Relaxed structures from a DFT study of the ligand transfer F* + AlCl3 → Cl* + AlFCl2, which hands Cl to a top Zr atom (originally bonded to 5 F and 3 O) on fluorinated monoclinic ZrO2(-111), with 18.0 F per nm²

They can include metastable forms and reference structures, such as a clean host or a free molecule. Learned potentials proposed many of the starting structures, and made any amorphous part.

A slab (AlCl3F48O48Zr36), relaxed in r2SCAN+rVV10 with the first 48 atoms held:
136
Lattice="11.9703 0 0 -4.9808 11.1149 0 0 0 27.5" pbc="T T F"
F 9.416 1.998 6.005
F 3.769 5.708 6.004
F -1.879 9.416 6
F 6.556 1.361 6.582
F 0.907 5.067 6.582
F 7.224 8.771 6.582
F 2.499 2.951 6.812
F 8.819 6.657 6.812
F 3.168 10.36 6.813
F -0.054 2.424 6.918
F 6.268 6.127 6.92
F 0.618 9.832 6.919
F 1.662 0.015 7.116
F 7.983 3.722 7.116
F 2.332 7.427 7.116
F 10.669 0.321 7.457
F 5.018 4.027 7.456
F -0.633 7.733 7.457
Zr 9.733 2.516 7.792
Zr 4.082 6.221 7.793
Zr -1.568 9.925 7.79
O 4.276 0.652 7.855
O -1.375 4.358 7.854
O 4.945 8.062 7.856
Zr 6.382 0.217 8.083
Zr 0.73 3.923 8.081
Zr 7.05 7.628 8.082
Zr 3.832 2.529 8.253
Zr -1.818 6.235 8.253
Zr 4.502 9.94 8.254
F 8.421 0.907 8.529
F 2.77 4.612 8.528
F -2.88 8.319 8.529
Zr 0.496 0.382 8.725
Zr 6.815 4.087 8.724
Zr 1.165 7.793 8.724
F 1.828 2.098 8.913
F 8.149 5.802 8.914
F 2.499 9.507 8.915
O 5.924 2.207 8.965
O 0.273 5.912 8.964
O 6.593 9.617 8.966
O -0.662 2.122 9.224
O 5.658 5.827 9.225
O 0.008 9.533 9.225
O 8.57 3.279 9.473
O 2.92 6.984 9.473
O -2.73 10.69 9.473
O 3.85 2.92 10.21
O -1.811 6.671 10.197
O 4.508 10.342 10.231
O 1.01 3.945 10.515
O 7.299 7.68 10.537
O 6.684 0.23 10.575
O 0.223 0.293 10.845
O 6.543 3.972 10.837
O 0.886 7.683 10.833
Zr 5.582 2.002 11.132
Zr -0.139 5.74 11.145
Zr 6.196 9.449 11.192
O 4.275 0.455 11.349
Zr -0.29 2.359 11.314
O -1.398 4.156 11.264
Zr 6.024 6.06 11.329
O 9.715 1.744 11.443
O 4.91 7.86 11.378
Zr 0.397 9.754 11.357
Zr 8.621 3.547 11.543
O 4.028 5.413 11.498
Zr 2.95 7.228 11.505
O -1.592 9.147 11.52
Zr -2.689 10.943 11.539
Zr 2.771 3.849 11.729
Zr 8.472 0.168 11.833
Zr -2.88 7.596 11.757
O 8.056 5.638 11.982
O 1.781 1.91 12.06
O 2.451 9.237 12.078
O 7.34 1.972 12.421
O 1.626 5.635 12.399
O -3.983 9.401 12.399
O 4.533 2.972 12.701
O -1.194 6.63 12.702
O 5.123 10.357 12.79
O -0.229 2.659 13.412
O 5.959 6.125 13.396
O 0.345 9.847 13.422
O 2.684 0.093 13.619
O 9.147 4.05 13.606
O 3.263 7.262 13.64
O 2.458 3.709 13.913
O -3.303 7.395 13.88
O 2.878 10.97 13.899
F 0.098 0.172 14.039
O 9.458 1.663 14.096
F 6.603 3.721 14.074
Zr 7.822 5.541 14.105
F 0.741 7.406 14.124
Zr 1.527 1.778 14.167
Zr 2.117 9.081 14.187
F 5.524 1.163 14.263
F 6.261 8.475 14.252
Zr 4.552 3.374 14.635
F -0.125 5.057 14.594
Zr 2.031 5.692 14.562
Zr 7.532 1.798 14.709
Zr -1.302 7.054 14.742
Zr -3.83 9.384 14.801
Zr 5.015 10.97 14.81
Zr -1.426 3.24 15.011
O -1.733 8.987 15.029
Zr 4.919 7.067 15.107
Zr -0.8 10.75 15.073
O 4.015 5.213 15.166
F 4.033 9.157 15.26
F 3.366 1.874 15.379
F 9.453 5.593 15.554
F 0.691 2.771 15.706
F 6.647 5.885 15.755
F 2.529 7.305 15.842
F 1.065 9.767 15.778
F 8.548 3.152 15.921
F -3.116 11.05 15.851
F 10.759 1.403 16.036
F 5.907 2.67 16.048
F 6.429 10.086 16.006
F 8.327 0.534 16.143
F 8.089 8.179 16.277
F -0.31 6.974 16.384
F 1.658 4.984 16.484
F 4.382 0.11 16.892
F 5.064 7.456 16.939
Cl -1.093 4.036 17.559
Al 1.037 4.454 18.058
Cl 2.165 2.739 18.47
Cl 1.112 6.057 19.373

A slab (AlCl3F48O48Zr36), relaxed in r2SCAN+rVV10 with the first 48 atoms held:
136
Lattice="11.9703 0 0 -4.9808 11.1149 0 0 0 27.5" pbc="T T F"
F 9.416 1.998 6.005
F 3.769 5.708 6.004
F -1.879 9.416 6
F 6.556 1.361 6.582
F 0.907 5.067 6.582
F 7.224 8.771 6.582
F 2.499 2.951 6.812
F 8.819 6.657 6.812
F 3.168 10.36 6.813
F -0.054 2.424 6.918
F 6.268 6.127 6.92
F 0.618 9.832 6.919
F 1.662 0.015 7.116
F 7.983 3.722 7.116
F 2.332 7.427 7.116
F 10.669 0.321 7.457
F 5.018 4.027 7.456
F -0.633 7.733 7.457
Zr 9.733 2.516 7.792
Zr 4.082 6.221 7.793
Zr -1.568 9.925 7.79
O 4.276 0.652 7.855
O -1.375 4.358 7.854
O 4.945 8.062 7.856
Zr 6.382 0.217 8.083
Zr 0.73 3.923 8.081
Zr 7.05 7.628 8.082
Zr 3.832 2.529 8.253
Zr -1.818 6.235 8.253
Zr 4.502 9.94 8.254
F 8.421 0.907 8.529
F 2.77 4.612 8.528
F -2.88 8.319 8.529
Zr 0.496 0.382 8.725
Zr 6.815 4.087 8.724
Zr 1.165 7.793 8.724
F 1.828 2.098 8.913
F 8.149 5.802 8.914
F 2.499 9.507 8.915
O 5.924 2.207 8.965
O 0.273 5.912 8.964
O 6.593 9.617 8.966
O -0.662 2.122 9.224
O 5.658 5.827 9.225
O 0.008 9.533 9.225
O 8.57 3.279 9.473
O 2.92 6.984 9.473
O -2.73 10.69 9.473
O 3.851 2.957 10.202
O -1.799 6.675 10.198
O 4.521 10.373 10.204
O 6.66 0.242 10.524
O 1.008 3.945 10.509
O 7.323 7.656 10.511
O 0.224 0.29 10.839
O 6.544 3.989 10.838
O 0.891 7.696 10.839
Zr 5.561 2.019 11.129
Zr -0.095 5.726 11.126
Zr 6.226 9.429 11.129
O 4.254 0.463 11.317
Zr -0.287 2.362 11.325
O -1.4 4.166 11.282
Zr 6.033 6.067 11.335
O 4.921 7.87 11.317
Zr 0.386 9.769 11.341
Zr 8.609 3.543 11.536
Zr 2.953 7.242 11.544
Zr -2.694 10.951 11.546
O 9.722 1.736 11.558
O 4.067 5.438 11.557
O -1.582 9.148 11.562
Zr -2.882 7.59 11.748
Zr 8.421 0.174 11.764
Zr 2.768 3.883 11.751
O 1.77 1.91 12.044
O 8.088 5.619 12.021
O 2.446 9.307 12.037
O 7.333 1.959 12.382
O 1.665 5.657 12.366
O -3.983 9.373 12.37
O 4.489 2.946 12.687
O -1.18 6.633 12.686
O 5.143 10.336 12.699
O -0.259 2.652 13.398
O 6.055 6.301 13.405
O 0.404 10.004 13.408
O 9.054 3.859 13.63
O 2.671 0.097 13.655
O 3.33 7.472 13.659
O 2.405 3.691 13.901
O -3.257 7.398 13.897
O 3.042 11.068 13.906
F 0.171 0.123 13.968
F 6.538 3.785 13.983
F 0.841 7.487 13.97
Zr 7.832 5.537 14.139
Zr 1.518 1.82 14.15
Zr 2.169 9.202 14.155
F 5.542 1.257 14.337
F 6.216 8.663 14.336
F -0.108 4.976 14.371
Zr 4.511 3.361 14.631
Zr -1.165 7.064 14.636
Zr 5.161 10.756 14.639
O 9.687 1.546 14.813
Zr 7.576 1.921 14.813
Zr 1.945 5.671 14.803
Zr -3.721 9.376 14.818
Zr -1.43 3.361 15.029
O 4.052 5.23 15.034
O -1.614 8.942 15.023
Zr 4.905 7.076 15.11
Zr -0.751 10.78 15.103
F 3.299 1.887 15.429
F 3.967 9.265 15.431
F -2.358 5.579 15.451
F 0.313 2.221 15.744
F 6.664 5.864 15.755
F 0.995 9.562 15.761
F 8.477 3.397 15.955
F 2.743 7.158 15.973
F 6.553 10.296 16.033
F -2.904 10.878 15.965
F 5.877 2.897 16.053
F 0.183 6.642 16.069
F 7.443 0.749 16.283
F 1.767 4.515 16.289
F 8.099 8.19 16.285
F 4.583 0.222 16.866
F -0.989 4.051 16.909
F 5.247 7.606 16.882
Cl 10.141 1.384 17.951
Al -1.136 3.319 18.578
Cl 0.806 3.333 19.339
Cl 9.351 4.509 19.446

A slab (AlCl3F48O48Zr36), relaxed in r2SCAN+rVV10 with the first 48 atoms held:
136
Lattice="11.9703 0 0 -4.9808 11.1149 0 0 0 27.5" pbc="T T F"
F 9.416 1.998 6.005
F 3.769 5.708 6.004
F -1.879 9.416 6
F 6.556 1.361 6.582
F 0.907 5.067 6.582
F 7.224 8.771 6.582
F 2.499 2.951 6.812
F 8.819 6.657 6.812
F 3.168 10.36 6.813
F -0.054 2.424 6.918
F 6.268 6.127 6.92
F 0.618 9.832 6.919
F 1.662 0.015 7.116
F 7.983 3.722 7.116
F 2.332 7.427 7.116
F 10.669 0.321 7.457
F 5.018 4.027 7.456
F -0.633 7.733 7.457
Zr 9.733 2.516 7.792
Zr 4.082 6.221 7.793
Zr -1.568 9.925 7.79
O 4.276 0.652 7.855
O -1.375 4.358 7.854
O 4.945 8.062 7.856
Zr 6.382 0.217 8.083
Zr 0.73 3.923 8.081
Zr 7.05 7.628 8.082
Zr 3.832 2.529 8.253
Zr -1.818 6.235 8.253
Zr 4.502 9.94 8.254
F 8.421 0.907 8.529
F 2.77 4.612 8.528
F -2.88 8.319 8.529
Zr 0.496 0.382 8.725
Zr 6.815 4.087 8.724
Zr 1.165 7.793 8.724
F 1.828 2.098 8.913
F 8.149 5.802 8.914
F 2.499 9.507 8.915
O 5.924 2.207 8.965
O 0.273 5.912 8.964
O 6.593 9.617 8.966
O -0.662 2.122 9.224
O 5.658 5.827 9.225
O 0.008 9.533 9.225
O 8.57 3.279 9.473
O 2.92 6.984 9.473
O -2.73 10.69 9.473
O 3.83 2.953 10.222
O -1.797 6.655 10.212
O 4.522 10.391 10.187
O 6.626 0.255 10.505
O 1.014 3.909 10.533
O 7.347 7.652 10.516
O 0.228 0.293 10.84
O 6.542 3.997 10.839
O 0.89 7.703 10.826
Zr 5.528 2.035 11.15
Zr -0.062 5.716 11.129
Zr 6.208 9.427 11.129
Zr -0.279 2.363 11.348
O -1.389 4.167 11.31
Zr 6.046 6.07 11.326
O 4.924 7.864 11.261
Zr 0.375 9.758 11.311
O 4.254 0.447 11.393
Zr 8.612 3.536 11.52
Zr 2.958 7.232 11.55
O -1.61 9.129 11.51
Zr -2.705 10.938 11.54
O 9.733 1.736 11.572
O 4.096 5.436 11.578
Zr 8.411 0.179 11.73
Zr -2.867 7.568 11.748
Zr 2.767 3.898 11.827
O 8.131 5.596 12.031
O 2.416 9.347 11.998
O 1.761 1.883 12.125
O 1.684 5.679 12.286
O 7.324 1.969 12.355
O -4 9.356 12.378
O 4.44 2.92 12.736
O 5.102 10.328 12.659
O -1.05 6.664 12.751
O -0.268 2.715 13.445
O 6.172 6.45 13.37
O 0.321 9.725 13.416
O 9.019 3.77 13.619
O 3.39 7.642 13.626
O -2.35 11.052 13.647
F 0.073 0.161 13.915
O -3.182 7.399 13.912
O 3.036 11.102 13.886
O 2.335 3.647 14.022
F 6.498 3.827 13.953
Zr 7.841 5.522 14.138
Zr 2.171 9.197 14.111
Zr 1.501 1.739 14.219
F 5.633 1.157 14.283
F 6.205 8.798 14.344
Zr 5.076 10.77 14.633
Zr 4.505 3.387 14.708
O 4.152 5.31 14.686
Zr -1.149 7.14 14.677
F 0.97 7.333 14.691
Zr -3.706 9.464 14.687
Zr 7.594 1.974 14.774
F 0.026 5.067 14.764
O 9.712 1.588 14.989
Zr -1.434 3.402 15.013
Zr 4.952 7.146 15.038
O -1.658 8.996 15.126
Zr -0.698 10.77 15.067
F 3.417 1.684 15.265
F -2.303 5.516 15.328
Zr 2.111 5.335 15.388
F 3.894 9.294 15.476
F 6.648 5.838 15.722
F 1.721 0.039 15.821
F 0.392 2.447 15.798
F 1.104 9.788 15.763
F 8.359 3.537 15.896
F 5.915 2.809 16.034
F 3.038 6.98 16.127
F 6.293 10.502 16.128
F 8.001 8.402 16.224
F 7.555 0.843 16.298
F 3.193 3.865 16.378
F -0.816 6.867 16.772
F 5.399 7.695 16.789
F -0.703 11.066 16.927
F 1.251 5.286 17.058
Cl -1.24 3.833 17.596
Al -1.346 5.996 18.239
Cl 8.59 6.389 18.444
Cl -0.033 6.371 19.794

A slab (ClF47O48Zr36), relaxed in r2SCAN+rVV10 with the first 48 atoms held:
132
Lattice="11.9703 0 0 -4.9808 11.1149 0 0 0 27.5" pbc="T T F"
F 9.416 1.998 6.005
F 3.769 5.708 6.004
F -1.879 9.416 6
F 6.556 1.361 6.582
F 0.907 5.067 6.582
F 7.224 8.771 6.582
F 2.499 2.951 6.812
F 8.819 6.657 6.812
F 3.168 10.36 6.813
F -0.054 2.424 6.918
F 6.268 6.127 6.92
F 0.618 9.832 6.919
F 1.662 0.015 7.116
F 7.983 3.722 7.116
F 2.332 7.427 7.116
F 10.669 0.321 7.457
F 5.018 4.027 7.456
F -0.633 7.733 7.457
Zr 9.733 2.516 7.792
Zr 4.082 6.221 7.793
Zr -1.568 9.925 7.79
O 4.276 0.652 7.855
O -1.375 4.358 7.854
O 4.945 8.062 7.856
Zr 6.382 0.217 8.083
Zr 0.73 3.923 8.081
Zr 7.05 7.628 8.082
Zr 3.832 2.529 8.253
Zr -1.818 6.235 8.253
Zr 4.502 9.94 8.254
F 8.421 0.907 8.529
F 2.77 4.612 8.528
F -2.88 8.319 8.529
Zr 0.496 0.382 8.725
Zr 6.815 4.087 8.724
Zr 1.165 7.793 8.724
F 1.828 2.098 8.913
F 8.149 5.802 8.914
F 2.499 9.507 8.915
O 5.924 2.207 8.965
O 0.273 5.912 8.964
O 6.593 9.617 8.966
O -0.662 2.122 9.224
O 5.658 5.827 9.225
O 0.008 9.533 9.225
O 8.57 3.279 9.473
O 2.92 6.984 9.473
O -2.73 10.69 9.473
O 3.852 2.967 10.197
O -1.8 6.671 10.2
O 4.521 10.373 10.2
O 6.656 0.242 10.513
O 1.005 3.947 10.511
O 7.327 7.649 10.518
O 0.224 0.287 10.841
O 6.544 3.994 10.84
O 0.894 7.7 10.839
Zr 5.556 2.02 11.124
Zr -0.092 5.725 11.123
Zr 6.228 9.429 11.129
O 4.251 0.46 11.306
Zr -0.288 2.363 11.338
O -1.397 4.166 11.302
Zr 6.039 6.066 11.343
O 4.923 7.871 11.312
Zr 0.385 9.771 11.338
Zr 8.608 3.543 11.543
Zr 2.957 7.248 11.544
Zr -2.693 10.947 11.543
O 9.718 1.735 11.561
O 4.072 5.442 11.569
O -1.581 9.143 11.567
Zr 8.42 0.177 11.749
Zr 2.768 3.886 11.745
Zr -2.883 7.582 11.756
O 1.774 1.91 12.03
O 8.101 5.609 12.043
O 2.449 9.319 12.035
O 7.318 1.959 12.371
O 1.669 5.666 12.366
O -3.98 9.364 12.374
O 4.468 2.931 12.677
O -1.17 6.633 12.684
O 5.148 10.35 12.686
O -0.267 2.613 13.411
O 6.077 6.328 13.41
O 0.417 10.029 13.406
O 9.01 3.784 13.647
O 2.668 0.086 13.653
O 3.339 7.496 13.655
O 2.397 3.698 13.899
F 6.489 3.808 13.949
O -3.247 7.388 13.914
O 3.071 11.107 13.902
F 0.182 0.099 13.974
F 0.852 7.512 13.963
Zr 1.512 1.82 14.135
Zr 2.183 9.23 14.148
Zr 7.835 5.506 14.163
F 5.545 1.278 14.343
F -0.088 4.969 14.379
F 6.224 8.696 14.356
Zr 4.484 3.371 14.619
Zr -1.149 7.075 14.623
Zr 5.163 10.792 14.629
Zr 7.58 1.98 14.78
Zr 1.953 5.687 14.796
Zr -3.705 9.381 14.799
O 9.686 1.56 15.029
O 4.055 5.255 15.004
O -1.6 8.952 15.014
Zr -1.419 3.385 15.123
Zr 4.914 7.097 15.098
Zr -0.746 10.797 15.099
F 3.295 1.877 15.423
F -2.327 5.572 15.422
F 3.976 9.295 15.425
F 0.354 2.189 15.746
F 6.662 5.891 15.764
F 1.015 9.594 15.758
F 8.312 3.534 15.907
F 2.747 7.179 15.966
F -2.907 10.868 15.969
F 5.817 2.94 16.055
F 0.197 6.656 16.061
F 6.496 10.362 16.068
F 7.415 0.838 16.284
F 1.81 4.536 16.296
F 8.09 8.235 16.297
F 4.561 0.202 16.883
F 5.231 7.612 16.885
Cl -1.156 3.835 17.426
